Relaxed structures from a DFT study of interstitial P in GaAl7N8 (Cm)

They can include metastable forms and reference structures, such as a clean host or a free molecule. Learned potentials proposed many of the starting structures, and made any amorphous part.

A periodic cell (Al28Ga4N32P, charge -3), relaxed in r2SCAN:
65
Lattice="-5.0094 -6.2314 -5.3961 5.0094 -6.2314 5.3961 -5.0098 -6.2314 5.3975" pbc="T T T"
Al -5.027 -7.732 -2.726
N -4.367 -9.304 -1.904
N -4.443 -6.165 -1.863
Al -2.489 -9.323 -1.801
Al -2.574 -6.174 -1.849
N -6.838 -9.339 -0.091
Ga -4.937 -9.296 -0.061
N -2.133 -6.084 -0.057
Ga -0.105 -0.135 -0.113
N -6.931 -12.396 0.046
Al -5.035 -12.41 0.046
N -1.916 -9.366 -0.016
Al -4.956 -6.173 -0.02
N -1.944 -3.056 -0.023
Al -0.04 -3.01 -0.035
Al 0.044 -9.482 0.052
P 0.412 -7.413 0.706
N 0.469 -11.142 0.756
N -4.359 -10.871 0.874
Al -2.472 -10.889 0.909
N -4.308 -7.72 0.877
Al -2.349 -7.74 0.902
Al -2.58 -4.572 0.906
N 0.587 -4.453 0.906
N 0.593 -1.572 0.914
Al -7.665 -10.731 0.974
N 1.345 -9.291 1.816
Al -4.989 -10.808 2.61
Al 0.111 -10.708 2.616
N -6.911 -13.978 2.739
N -1.913 -13.985 2.685
N -6.836 -10.921 2.73
N -1.852 -10.832 2.692
Al -4.931 -7.754 2.651
Al -0.008 -4.663 2.672
N -1.899 -4.644 2.68
Al -5 -13.952 2.805
Al 0.041 -7.901 2.84
N -1.91 -7.774 2.77
N -4.323 -12.311 3.425
Al 2.363 -9.307 3.457
N -4.348 -6.233 3.526
N -4.405 -15.589 3.59
Al -2.497 -15.548 3.586
Al -2.433 -12.396 3.608
N -4.389 -9.301 3.581
Al -2.482 -9.322 3.634
Al -2.467 -6.196 3.632
N 0.57 -6.202 3.645
Al 2.465 -6.224 3.587
N 0.479 -9.342 3.953
Ga -5.239 -11.941 5.091
N -1.835 -12.425 5.401
N 2.972 -6.245 5.383
N -2.04 -9.309 5.482
Ga -0.122 -9.31 5.646
Al -2.541 -10.919 6.306
Al 2.439 -7.773 6.298
Al -2.536 -7.715 6.328
Al -2.458 -14.139 6.387
N 0.572 -10.919 6.413
N 0.565 -7.688 6.424
N -1.924 -10.894 8.114
Al -0.018 -10.918 8.147
N -1.77 -13.932 8.158

A periodic cell (Al28Ga4N32P, charge -1), relaxed in r2SCAN:
65
Lattice="-5.0094 -6.2314 -5.3961 5.0094 -6.2314 5.3961 -5.0098 -6.2314 5.3975" pbc="T T T"
Al -5.011 -7.807 -2.716
Al -2.586 -6.238 -2.228
N -4.366 -9.331 -1.839
Al -2.484 -9.314 -1.806
N -4.424 -6.238 -1.841
Al -2.482 -3.162 -1.803
P -1.648 -6.217 -0.306
N -6.978 -9.349 -0.058
Ga -5.062 -9.445 -0.043
N -1.927 -9.382 0.021
Al -0.007 -9.293 0.023
Al -0.01 -3.184 0.024
N -1.93 -3.079 0.023
Al -4.741 -6.239 0.114
Al -7.549 -10.892 0.767
N -4.391 -10.987 0.897
Al -2.507 -10.945 0.892
N 0.587 -10.876 0.885
N -2.888 -6.242 0.85
N 0.588 -1.599 0.886
N -4.584 -7.97 0.987
N 0.785 -7.891 0.988
N 0.788 -4.586 0.988
Al -2.662 -4.479 1.049
Al -2.667 -7.999 1.057
N -6.909 -14.081 2.511
N -6.907 -10.857 2.507
Al -5.01 -13.998 2.681
N -1.883 -14.019 2.676
Al -5.009 -10.938 2.679
N -1.883 -10.916 2.676
Al -0.001 -10.9 2.682
Al 0.036 -7.824 2.694
Al 0.036 -4.653 2.692
N -1.856 -4.575 2.747
N -1.857 -7.9 2.751
Al -5.05 -7.839 2.759
Al -2.485 -6.237 3.44
N -4.271 -12.468 3.506
N -4.387 -6.237 3.516
N -4.435 -15.535 3.621
Al -2.527 -15.526 3.595
Al -2.389 -12.468 3.598
N -4.436 -9.402 3.622
Al -2.529 -9.411 3.599
N 0.645 -9.376 3.557
N 0.577 -6.238 3.579
Al 2.479 -6.237 3.602
N -1.966 -9.357 5.341
N -1.937 -6.237 5.302
N -1.823 -12.469 5.419
Ga -0.05 -9.26 5.354
Ga -5.015 -6.238 5.36
Al -0.031 -6.237 5.366
N 3.062 -6.234 5.381
Ga -4.544 -12.471 5.462
Al -2.539 -7.814 6.165
Al -2.345 -14.05 6.338
Al -2.344 -10.888 6.339
Al 2.501 -7.754 6.289
N 0.616 -7.717 6.295
N 0.43 -10.738 6.381
N -1.903 -14.028 8.17
N -1.9 -10.909 8.171
Al -0.038 -10.867 8.153

A periodic cell (Al28Ga4N32P, charge +1), relaxed in r2SCAN:
65
Lattice="-5.0094 -6.2314 -5.3961 5.0094 -6.2314 5.3961 -5.0098 -6.2314 5.3975" pbc="T T T"
Al -5.023 -7.771 -2.717
Al -2.557 -6.225 -1.854
N -4.367 -9.313 -1.841
Al -2.472 -9.323 -1.808
N -4.425 -6.257 -1.813
Al -2.495 -3.131 -1.801
Ga -0.213 -5.83 -0.14
Ga -0.036 -12.435 -0.022
N -6.91 -9.387 -0.033
Al 0.014 -9.397 0.033
Ga -4.978 -9.345 -0.029
N -1.882 -9.311 0.008
Al -4.967 -6.217 -0.011
N -2.07 -6.169 -0.032
N -1.932 -3.082 0.001
Al -0.044 -2.945 -0.044
Al -7.523 -10.914 0.888
N -4.385 -10.942 0.868
Al -2.495 -10.889 0.886
N 0.605 -10.919 0.928
N -4.399 -7.758 0.913
Al -2.511 -7.77 0.891
Al -2.565 -4.612 0.912
N 0.598 -4.333 0.914
N 0.602 -1.497 0.91
N 0.848 -8.275 1.29
P 0.883 -6.614 1.54
Al -5.018 -10.877 2.642
N -6.911 -13.999 2.689
Al -5.022 -13.987 2.723
N -1.917 -14.019 2.681
Al -0.01 -10.966 2.706
N -6.912 -10.908 2.677
N -1.91 -10.904 2.684
Al -4.938 -7.773 2.709
N -1.968 -7.83 2.716
N -1.931 -4.649 2.696
Al -0.084 -4.508 2.653
Al -0.173 -8.109 2.906
N 0.558 -6.314 3.391
Al 2.567 -6.241 3.517
N -4.421 -15.538 3.634
Al -2.526 -15.55 3.599
Al -2.485 -12.465 3.597
N -4.402 -12.412 3.564
N -4.431 -9.351 3.581
Al -2.568 -9.403 3.624
N -4.375 -6.209 3.565
Al -2.499 -6.217 3.594
N 0.621 -9.501 3.709
N -1.839 -12.484 5.349
N -1.969 -9.358 5.404
N -1.888 -6.237 5.373
Al -0.015 -6.24 5.4
N 3.009 -6.214 5.35
Ga -0.044 -9.382 5.494
Al -2.258 -14.087 6.344
Al -2.516 -10.945 6.318
Al -2.519 -7.787 6.29
Al 2.482 -7.765 6.287
N 0.593 -7.744 6.321
N 0.587 -10.941 6.375
N -1.882 -10.876 8.115
Al 0.002 -10.887 8.135
N -1.787 -14.058 8.162

A periodic cell (Al28Ga4N32P, charge +3), relaxed in r2SCAN:
65
Lattice="-5.0094 -6.2314 -5.3961 5.0094 -6.2314 5.3961 -5.0098 -6.2314 5.3975" pbc="T T T"
Al -5.089 -7.848 -2.723
N -4.47 -9.389 -1.861
Al -7.499 -9.378 -1.817
Al -2.439 -3.112 -1.783
Al -2.532 -9.231 -1.719
N -4.586 -6.31 -1.569
P -3.522 -7.23 -0.574
N -1.918 -12.462 0.004
N -6.873 -12.443 0.002
Al -4.971 -12.432 0.009
Ga -5.092 -9.393 -0.042
N -1.754 -9.412 0.025
N -7.027 -9.348 0.013
N -2.147 -6.273 -0.034
N -1.892 -3.131 0.007
N -4.555 -7.601 0.761
Al -7.482 -10.941 0.93
N -4.332 -10.88 0.888
Al -2.437 -10.902 0.9
Al -2.577 -4.638 0.92
N 0.569 -4.57 0.944
N 0.668 -10.942 0.999
Al -1.638 -7.85 0.974
N 0.449 -7.842 0.964
N 0.629 -1.577 0.956
Al -4.91 -14.136 2.621
N -6.782 -14.035 2.641
Al -4.905 -10.741 2.624
N -1.96 -14.02 2.695
N -1.882 -10.913 2.731
N -6.792 -10.832 2.676
Al -4.975 -7.721 2.684
N -1.92 -4.696 2.676
Al -0.043 -4.705 2.704
Al 0.043 -10.924 2.757
N -1.805 -7.783 2.776
Al 0.09 -7.797 2.872
Al -2.546 -12.459 3.523
Al -6.617 -12.429 3.511
N -4.558 -12.435 3.523
N -4.357 -15.595 3.608
N 0.683 -9.389 3.592
N -4.368 -9.263 3.582
Al -2.475 -9.324 3.608
N -4.375 -6.207 3.564
Al -2.484 -6.225 3.608
N 0.634 -6.208 3.611
Al 2.527 -6.18 3.612
Al -4.888 -15.717 5.377
Ga -4.515 -12.403 5.436
N -2.242 -12.423 5.432
Al -5.012 -9.296 5.387
N -1.955 -9.321 5.402
Ga -0.012 -9.302 5.401
Ga -4.993 -6.248 5.407
Al -0.403 -12.249 5.531
Al 2.529 -7.788 6.261
Al -2.482 -7.748 6.301
N 0.663 -7.736 6.277
Al -2.559 -14.078 6.361
N 0.525 -10.889 6.352
Al -2.572 -10.746 6.414
N -1.887 -13.99 8.091
Al -0.023 -10.881 8.145
N -1.917 -10.835 8.15

A periodic cell (Al28Ga4N32P, charge +5), relaxed in r2SCAN:
65
Lattice="-5.0094 -6.2314 -5.3961 5.0094 -6.2314 5.3961 -5.0098 -6.2314 5.3975" pbc="T T T"
Al -4.99 -7.754 -2.754
N -4.382 -9.265 -1.835
Al -2.508 -9.239 -1.778
N -4.424 -6.206 -1.846
Al -2.528 -6.15 -1.802
Al -2.466 -3.14 -1.806
Ga -9.969 -12.413 -0.003
N -6.84 -12.423 0.04
Al -4.946 -12.436 0.04
N -6.918 -9.345 -0.049
Ga -4.978 -9.33 -0.01
N -1.846 -9.342 -0.031
N -1.794 -3.201 0.049
N -2.132 -5.979 0.172
Al -7.47 -10.883 0.911
N -4.342 -10.883 0.904
Al -2.454 -10.898 0.876
N 0.664 -10.846 0.89
Al -2.341 -7.867 0.894
N -4.299 -7.583 0.92
P -1.501 -4.609 0.854
N 0.179 -4.636 0.897
N 0.677 -1.521 0.89
N 0.63 -7.828 0.952
Al -3.551 -5.81 1.566
N -2.036 -4.681 2.436
Al -5.004 -13.98 2.692
N -1.863 -14.026 2.665
N -6.894 -13.947 2.748
N -6.876 -10.881 2.707
Al -4.987 -10.87 2.668
N -1.851 -10.871 2.663
Al 0.035 -10.869 2.663
Al -5.001 -7.797 2.699
N -1.865 -7.753 2.687
Al 0.036 -7.786 2.722
Al 0.418 -4.653 2.772
N -4.28 -6.144 3.404
Al -2.519 -15.532 3.546
N -4.356 -12.421 3.491
Al -2.472 -12.439 3.452
N -4.361 -9.315 3.54
N -4.414 -15.528 3.6
Al -2.468 -9.343 3.558
N 0.666 -9.337 3.567
Al 2.497 -6.282 3.622
N 0.602 -6.246 3.621
Al -2.333 -6.265 3.7
Al -0.194 -12.542 5.195
Ga -4.424 -12.506 5.335
N -2.091 -12.499 5.348
Al -4.789 -9.214 5.311
Al -4.958 -15.562 5.399
N -1.986 -9.29 5.378
Ga 0.03 -9.276 5.358
N 3.117 -6.257 5.374
Al -2.486 -14.1 6.335
N 0.088 -10.989 6.35
Al -1.899 -10.883 6.287
N 0.657 -7.758 6.319
Al 2.537 -7.795 6.309
Al -2.452 -7.733 6.336
N -1.861 -14.027 8.112
N -2.093 -10.878 8.144
Al -0.204 -10.776 8.271

A periodic cell (Al28Ga4N32P, charge -2, atomic moments summing to 0.4 μB), relaxed in r2SCAN:
65
Lattice="-5.0094 -6.2314 -5.3961 5.0094 -6.2314 5.3961 -5.0098 -6.2314 5.3975" pbc="T T T"
Al -5.012 -7.801 -2.707
Al -2.63 -6.237 -2.394
N -4.368 -9.336 -1.832
Al -2.477 -9.323 -1.799
N -4.472 -6.238 -1.803
Al -2.477 -3.151 -1.797
P -1.709 -6.222 -0.405
Ga -5.081 -9.46 -0.027
N -6.996 -9.389 -0.032
N -1.93 -9.385 0.022
Al -0.011 -9.284 0.017
Al -0.013 -3.191 0.018
N -1.931 -3.079 0.024
Al -4.757 -6.238 0.117
Al -7.569 -10.987 0.828
N -2.895 -6.243 0.815
N -4.371 -10.991 0.898
Al -2.493 -10.943 0.903
N 0.547 -10.85 0.882
N 0.548 -1.625 0.882
N -4.586 -7.977 0.992
Al -2.668 -7.992 1.037
N 0.772 -7.876 0.981
N 0.773 -4.599 0.981
Al -2.661 -4.487 1.029
N -6.846 -14.158 2.539
N -6.844 -10.777 2.536
Al -4.989 -14.013 2.687
N -1.887 -14.029 2.694
Al -4.987 -10.922 2.685
N -1.887 -10.907 2.694
Al -0.002 -10.906 2.69
N -1.851 -7.898 2.725
Al 0.04 -7.822 2.691
Al 0.04 -4.654 2.69
N -1.851 -4.577 2.722
Al -5.048 -7.841 2.763
Al -2.469 -6.237 3.423
N -4.257 -12.467 3.504
N -4.378 -6.237 3.52
N -4.412 -15.547 3.628
Al -2.517 -15.549 3.613
Al -2.378 -12.468 3.616
N -4.412 -9.389 3.63
Al -2.516 -9.389 3.616
N 0.642 -9.371 3.565
N 0.599 -6.237 3.567
Al 2.49 -6.237 3.605
N -1.876 -6.237 5.222
Ga -4.613 -12.47 5.444
N -1.826 -12.468 5.438
N -1.985 -9.316 5.367
Ga -0.069 -9.247 5.37
Ga -5.006 -6.237 5.379
Al -0.006 -6.237 5.353
N 3.067 -6.235 5.388
Al -2.559 -7.718 6.224
Al -2.356 -14.063 6.34
Al -2.357 -10.875 6.341
Al 2.515 -7.758 6.3
N 0.636 -7.713 6.296
N 0.429 -10.732 6.386
N -1.901 -14.018 8.173
N -1.899 -10.919 8.173
Al -0.036 -10.865 8.157

A periodic cell (Al28Ga4N32P, atomic moments summing to 0.6 μB), relaxed in r2SCAN:
65
Lattice="-5.0094 -6.2314 -5.3961 5.0094 -6.2314 5.3961 -5.0098 -6.2314 5.3975" pbc="T T T"
Al -5.018 -7.815 -2.722
Al -2.606 -6.237 -2.305
N -4.429 -6.237 -1.867
N -4.378 -9.333 -1.836
Al -2.498 -9.321 -1.806
Al -2.498 -3.153 -1.806
P -1.56 -6.238 -0.425
N -6.968 -9.338 -0.05
Ga -5.052 -9.42 -0.033
N -1.929 -9.321 0.024
Al -0.002 -9.294 0.024
N -1.929 -3.153 0.024
Al -0.001 -3.179 0.024
Al -4.764 -6.237 0.07
N -2.812 -6.237 0.607
Al -7.546 -10.872 0.778
N -4.385 -10.967 0.894
Al -2.502 -10.928 0.886
N 0.589 -10.87 0.887
N 0.589 -1.603 0.887
N -4.582 -7.92 1.005
N 0.771 -7.886 0.993
N 0.77 -4.588 0.993
Al -2.702 -7.983 1.103
Al -2.701 -4.491 1.102
N -6.907 -14.097 2.52
N -6.907 -10.839 2.521
Al -4.998 -14.01 2.67
N -1.885 -14.035 2.668
Al -4.998 -10.927 2.67
N -1.884 -10.901 2.668
Al -0.009 -10.889 2.675
Al 0.023 -7.812 2.705
Al 0.023 -4.661 2.705
N -1.882 -7.861 2.762
Al -5.059 -7.825 2.781
N -1.882 -4.612 2.762
N -4.264 -12.468 3.487
N -4.381 -6.237 3.541
Al -2.484 -6.237 3.542
N -4.435 -15.54 3.624
Al -2.529 -15.529 3.605
Al -2.384 -12.468 3.571
N -4.435 -9.396 3.624
Al -2.529 -9.407 3.605
N 0.631 -9.372 3.561
N 0.567 -6.237 3.592
Al 2.467 -6.237 3.612
N -1.959 -9.366 5.346
N -1.846 -12.468 5.407
Ga -0.043 -9.285 5.364
N -1.927 -6.237 5.357
Al -0.017 -6.237 5.384
N 3.06 -6.237 5.389
Ga -4.457 -12.468 5.457
Al -2.536 -7.833 6.174
Al -2.347 -14.049 6.348
Al -2.347 -10.887 6.348
Al 2.508 -7.777 6.283
N 0.625 -7.738 6.29
N 0.428 -10.786 6.401
N -1.911 -14.024 8.179
N -1.911 -10.913 8.179
Al -0.05 -10.88 8.177
Ga -0.009 -12.468 10.774

A periodic cell (Al28Ga4N32P, charge +2, atomic moments summing to 0.7 μB), relaxed in r2SCAN:
65
Lattice="-5.0094 -6.2314 -5.3961 5.0094 -6.2314 5.3961 -5.0098 -6.2314 5.3975" pbc="T T T"
Al -5.019 -7.767 -2.708
N -4.372 -9.313 -1.837
Al -2.475 -9.325 -1.805
N -4.419 -6.248 -1.81
Al -2.551 -6.235 -1.85
Al -2.487 -3.143 -1.793
Ga -0.192 -5.883 -0.195
Al -5.03 -12.474 0.026
Ga -0.018 -12.439 0
N -6.932 -9.377 -0.023
Al -0.007 -9.392 0.012
Ga -4.986 -9.349 -0.023
N -1.895 -9.322 0.008
Al -4.968 -6.216 -0.015
N -2.029 -6.196 -0.015
N -1.927 -3.101 0.007
Al -0.046 -2.973 -0.041
Al -7.519 -10.915 0.893
N -4.386 -10.945 0.866
Al -2.496 -10.895 0.889
N 0.609 -10.889 0.929
N -4.414 -7.758 0.913
Al -2.526 -7.788 0.895
Al -2.559 -4.629 0.917
N 0.592 -4.421 0.923
N 0.607 -1.531 0.916
N 0.711 -8.089 1.198
P 0.991 -6.524 1.671
Al -5.021 -10.884 2.635
N -6.91 -14.005 2.69
Al -5.024 -14.004 2.706
N -1.911 -14.024 2.683
Al -0.009 -10.956 2.705
N -6.91 -10.918 2.683
N -1.908 -10.9 2.684
Al -4.944 -7.784 2.713
N -1.999 -7.827 2.721
N -1.947 -4.651 2.706
Al -0.114 -4.492 2.683
Al -0.212 -8.088 2.888
N 0.552 -6.306 3.384
N -4.389 -12.429 3.542
N -4.425 -15.54 3.629
Al -2.538 -15.545 3.601
Al -2.475 -12.465 3.58
N -4.441 -9.366 3.589
Al -2.577 -9.407 3.623
N -4.395 -6.214 3.572
Al -2.52 -6.22 3.603
Al 2.636 -6.238 3.556
N 0.626 -9.466 3.663
N -1.843 -12.472 5.34
N -1.969 -9.359 5.4
N -1.891 -6.237 5.376
N 3.026 -6.224 5.373
Ga -0.032 -9.38 5.468
Al -2.228 -14.06 6.314
Al -2.464 -10.931 6.316
Al -2.512 -7.79 6.293
N 0.597 -7.753 6.308
Al 2.487 -7.778 6.293
N 0.592 -10.943 6.36
N -1.81 -14.07 8.145
N -1.873 -10.875 8.119
Al 0.012 -10.885 8.128

A periodic cell (Al28Ga4N32P, charge +4, atomic moments summing to 0.7 μB), relaxed in r2SCAN:
65
Lattice="-5.0094 -6.2314 -5.3961 5.0094 -6.2314 5.3961 -5.0098 -6.2314 5.3975" pbc="T T T"
Al -5.084 -7.847 -2.731
Al -7.505 -9.374 -1.818
N -4.402 -9.342 -1.835
Al -2.472 -9.322 -1.767
Al -2.441 -3.116 -1.785
N -4.569 -6.32 -1.556
P -3.565 -7.151 -0.528
N -2.193 -6.32 -0.053
N -1.92 -12.459 0.003
N -6.872 -12.446 0.014
Al -4.972 -12.432 0.017
N -7.021 -9.351 0.007
Ga -5.097 -9.407 -0.045
N -1.787 -9.38 0.003
N -1.895 -3.138 0.005
N -4.547 -7.591 0.734
Al -7.487 -10.942 0.928
N -4.332 -10.874 0.891
Al -2.441 -10.896 0.897
Al -2.578 -4.627 0.928
N 0.658 -10.935 0.99
Al -1.61 -7.85 0.987
N 0.433 -7.84 0.959
N 0.57 -4.564 0.951
N 0.625 -1.574 0.955
Al -4.922 -14.145 2.629
Al -4.91 -10.733 2.623
N -6.82 -14.04 2.687
N -1.949 -14.023 2.696
N -1.88 -10.911 2.73
Al 0.036 -10.905 2.742
N -6.798 -10.836 2.677
Al -4.973 -7.727 2.697
N -1.903 -4.689 2.678
Al -0.022 -4.687 2.718
N -1.796 -7.782 2.78
Al 0.096 -7.788 2.887
Al -2.552 -12.461 3.5
Al -6.612 -12.422 3.51
N -4.574 -12.438 3.527
N -4.364 -15.607 3.6
N 0.681 -9.388 3.596
N -4.366 -9.264 3.582
Al -2.475 -9.321 3.611
N -4.36 -6.216 3.56
Al -2.468 -6.224 3.617
N 0.641 -6.196 3.62
Al 2.531 -6.201 3.611
Al -4.899 -15.72 5.363
Ga -4.462 -12.397 5.437
N -2.274 -12.429 5.421
Al -5.015 -9.293 5.386
N -1.954 -9.313 5.409
Ga -0.013 -9.298 5.404
Ga -4.995 -6.249 5.401
Al -0.462 -12.223 5.54
N 0.527 -10.901 6.338
Al 2.528 -7.789 6.263
Al -2.49 -7.744 6.311
N 0.655 -7.737 6.29
Al -2.565 -14.094 6.363
Al -2.574 -10.738 6.405
N -1.88 -13.999 8.083
N -1.897 -10.877 8.125
Al -0.005 -10.902 8.136

A periodic cell (Al28Ga4N32P, charge +5), relaxed in r2SCAN:
65
Lattice="-5.0094 -6.2314 -5.3961 5.0094 -6.2314 5.3961 -5.0098 -6.2314 5.3975" pbc="T T T"
Al -4.998 -7.904 -2.681
Al -7.456 -9.416 -1.835
N -4.317 -9.381 -1.778
Al -2.438 -9.382 -1.726
N -4.862 -6.335 -1.72
Al -2.41 -3.111 -1.738
N -1.898 -6.289 -0.137
N -6.971 -9.4 0.008
Ga -5.019 -9.358 0.016
N -1.894 -3.171 0.023
Ga 0.016 -0.048 0.034
Al -5.014 -6.29 0.118
Al -0.005 -3.131 0.071
N -1.768 -9.43 0.151
Al -2.621 -11.05 0.75
Al -7.434 -10.973 0.853
N -4.462 -10.979 0.898
Al -2.511 -7.814 0.877
Al -2.483 -4.704 0.898
N 0.576 -10.854 1.035
N 0.631 -7.9 0.959
N -4.363 -7.812 0.98
N 0.647 -4.641 0.975
N 0.647 -1.608 0.976
Al -0.879 -9.729 2.018
Al -4.844 -14.124 2.632
N -1.928 -14.087 2.688
Al -4.315 -10.889 2.719
N -2.268 -10.855 2.69
N -1.762 -7.957 2.671
Al -5.012 -7.81 2.744
N -1.845 -4.762 2.678
N -6.849 -13.947 2.829
N -7.209 -11.172 2.839
Al 0.186 -7.695 2.776
Al 0.051 -4.688 2.751
Al 0.929 -11.219 2.874
N -4.337 -15.635 3.539
N 0.575 -9.448 3.472
P -6.598 -12.509 3.626
Al -1.757 -12.459 3.605
N -4.908 -12.445 3.566
N -4.338 -6.275 3.592
Al -2.45 -6.286 3.593
Al 2.572 -6.25 3.598
N -4.46 -9.332 3.679
N 0.672 -6.209 3.651
Al -2.616 -9.261 3.812
Al -4.815 -15.598 5.271
Ga 0.003 -9.42 5.398
N -1.899 -6.295 5.403
Al -0.007 -6.286 5.404
N 3.098 -6.308 5.391
Ga -4.824 -12.476 5.544
N -1.952 -12.481 5.475
N -1.926 -9.349 5.503
Al -2.468 -14.066 6.31
N 0.654 -10.987 6.313
N 0.635 -7.809 6.267
Al 2.524 -7.845 6.298
Al -2.475 -10.918 6.376
Al -2.497 -7.789 6.366
N -1.9 -14.074 8.104
Al 0.053 -10.968 8.095
N -1.837 -10.903 8.154

A periodic cell (Al28Ga4N32P, charge +5), relaxed in HSE06:
65
Lattice="-5.0094 -6.2314 -5.3961 5.0094 -6.2314 5.3961 -5.0098 -6.2314 5.3975" pbc="T T T"
Al -4.989 -7.757 -2.758
N -4.38 -9.266 -1.833
Al -2.502 -9.233 -1.775
N -4.428 -6.209 -1.847
Al -2.532 -6.149 -1.797
Al -2.464 -3.14 -1.81
N -6.914 -9.349 -0.053
Ga -9.969 -12.414 -0.002
N -6.838 -12.426 0.038
Al -4.943 -12.435 0.041
Ga -4.979 -9.333 -0.011
N -1.844 -9.34 -0.029
N -1.794 -3.199 0.046
N -2.145 -5.973 0.177
Al -7.465 -10.885 0.911
N -4.339 -10.881 0.904
Al -2.451 -10.897 0.876
N 0.667 -10.85 0.888
Al -2.343 -7.867 0.894
N 0.638 -7.827 0.95
N -4.298 -7.581 0.918
P -1.514 -4.605 0.859
N 0.167 -4.638 0.899
N 0.68 -1.523 0.884
Al -3.558 -5.805 1.567
N -2.054 -4.683 2.435
Al -5.004 -13.979 2.692
N -1.864 -14.03 2.664
N -6.875 -10.884 2.709
Al -4.985 -10.866 2.668
N -1.849 -10.869 2.662
Al 0.037 -10.869 2.661
Al -4.999 -7.794 2.696
N -1.862 -7.752 2.686
Al 0.042 -7.787 2.72
N -6.894 -13.942 2.751
Al 0.436 -4.654 2.769
Al -2.468 -12.44 3.445
N -4.281 -6.142 3.401
Al -2.521 -15.536 3.544
N -4.355 -12.42 3.493
N -4.357 -9.312 3.54
N -4.417 -15.527 3.601
Al -2.464 -9.341 3.559
N 0.668 -9.339 3.571
Al 2.503 -6.289 3.625
N 0.606 -6.245 3.622
Al -2.332 -6.265 3.699
Al -0.201 -12.546 5.194
Ga -4.424 -12.501 5.339
N -2.099 -12.499 5.343
Al -4.8 -9.213 5.308
Al -4.955 -15.563 5.401
N -1.982 -9.292 5.38
Ga 0.027 -9.275 5.361
N 3.122 -6.255 5.375
Al -2.476 -14.104 6.333
Al -1.906 -10.886 6.287
N 0.659 -7.758 6.319
Al 2.539 -7.793 6.307
Al -2.447 -7.736 6.337
N 0.078 -10.99 6.352
N -1.858 -14.029 8.11
N -2.102 -10.878 8.146
Al -0.211 -10.774 8.277

A periodic cell (Al28Ga4N32P, charge +4, net moment 1 μB), relaxed in HSE06:
65
Lattice="-5.0094 -6.2314 -5.3961 5.0094 -6.2314 5.3961 -5.0098 -6.2314 5.3975" pbc="T T T"
Al -5.091 -7.845 -2.736
Al -7.507 -9.377 -1.822
N -4.406 -9.334 -1.832
Al -2.473 -9.328 -1.77
Al -2.44 -3.113 -1.786
N -4.567 -6.317 -1.564
P -3.572 -7.152 -0.53
N -2.193 -6.331 -0.058
N -1.919 -12.459 0.004
N -6.873 -12.446 0.015
Al -4.973 -12.431 0.021
N -7.023 -9.351 0.003
Ga -5.099 -9.405 -0.041
N -1.794 -9.375 0.001
N -1.898 -3.141 0.003
N -4.544 -7.595 0.739
Al -7.488 -10.941 0.925
N -4.33 -10.872 0.892
Al -2.439 -10.895 0.896
Al -2.572 -4.632 0.925
N 0.656 -10.929 0.985
Al -1.603 -7.852 0.994
N 0.438 -7.837 0.961
N 0.568 -4.56 0.955
N 0.626 -1.576 0.953
Al -4.926 -14.144 2.632
Al -4.91 -10.734 2.626
N -6.828 -14.042 2.688
N -1.957 -14.024 2.693
N -1.879 -10.911 2.729
Al 0.037 -10.899 2.737
N -6.8 -10.83 2.672
Al -4.971 -7.732 2.702
N -1.906 -4.691 2.676
Al -0.023 -4.684 2.721
N -1.796 -7.782 2.787
Al 0.098 -7.782 2.888
Al -2.55 -12.461 3.497
Al -6.611 -12.418 3.503
N -4.573 -12.438 3.529
N -4.365 -15.606 3.601
N 0.68 -9.385 3.597
N -4.362 -9.266 3.587
Al -2.472 -9.322 3.615
N -4.362 -6.217 3.562
Al -2.467 -6.224 3.619
N 0.643 -6.191 3.626
Al 2.532 -6.202 3.612
Al -4.903 -15.712 5.362
Ga -4.454 -12.395 5.439
N -2.278 -12.429 5.419
Al -5.018 -9.296 5.386
N -1.948 -9.316 5.412
Ga -0.007 -9.301 5.408
Ga -4.994 -6.248 5.404
Al -0.464 -12.23 5.535
N 0.531 -10.91 6.336
Al 2.529 -7.791 6.259
Al -2.488 -7.745 6.308
N 0.655 -7.737 6.293
Al -2.558 -14.096 6.363
Al -2.578 -10.736 6.408
N -1.879 -13.997 8.082
N -1.894 -10.882 8.123
Al -0.002 -10.902 8.135

A periodic cell (Al28Ga4N32P, charge +3), relaxed in HSE06:
65
Lattice="-5.0094 -6.2314 -5.3961 5.0094 -6.2314 5.3961 -5.0098 -6.2314 5.3975" pbc="T T T"
Al -5.09 -7.845 -2.721
N -4.472 -9.385 -1.858
Al -7.497 -9.38 -1.82
Al -2.44 -3.109 -1.785
Al -2.531 -9.233 -1.719
N -4.584 -6.312 -1.562
P -3.523 -7.238 -0.576
N -1.917 -12.463 0.005
N -6.873 -12.444 0.004
Al -4.971 -12.43 0.012
N -7.029 -9.35 0.011
Ga -5.097 -9.388 -0.043
N -1.75 -9.408 0.025
N -2.166 -6.287 -0.037
N -1.895 -3.136 0.005
N -4.56 -7.594 0.75
Al -7.482 -10.941 0.93
N -4.331 -10.874 0.886
Al -2.433 -10.9 0.9
Al -2.578 -4.645 0.916
N 0.568 -4.567 0.944
N 0.668 -10.944 1
Al -1.633 -7.851 0.98
N 0.447 -7.839 0.962
N 0.627 -1.578 0.957
Al -4.908 -14.139 2.623
N -6.781 -14.033 2.646
Al -4.903 -10.737 2.624
N -1.962 -14.021 2.694
N -1.882 -10.911 2.731
N -6.79 -10.829 2.676
Al -4.975 -7.72 2.677
N -1.922 -4.699 2.67
Al -0.043 -4.703 2.706
Al 0.042 -10.925 2.758
N -1.798 -7.784 2.781
Al 0.098 -7.794 2.877
Al -2.538 -12.459 3.518
Al -6.624 -12.425 3.512
N -4.559 -12.434 3.525
N -4.354 -15.601 3.606
N 0.68 -9.39 3.597
N -4.367 -9.258 3.58
Al -2.475 -9.324 3.61
N -4.374 -6.211 3.564
Al -2.48 -6.225 3.61
N 0.637 -6.204 3.617
Al 2.529 -6.181 3.612
Al -4.885 -15.721 5.375
Ga -4.495 -12.401 5.434
N -2.255 -12.421 5.431
Al -5.014 -9.295 5.386
N -1.954 -9.317 5.404
Ga -0.012 -9.303 5.406
Ga -4.992 -6.25 5.407
Al -0.418 -12.246 5.529
N 0.522 -10.893 6.348
Al 2.531 -7.79 6.26
Al -2.481 -7.747 6.305
N 0.663 -7.736 6.278
Al -2.552 -14.081 6.361
Al -2.572 -10.74 6.418
N -1.886 -13.99 8.09
Al -0.025 -10.885 8.143
N -1.917 -10.838 8.15
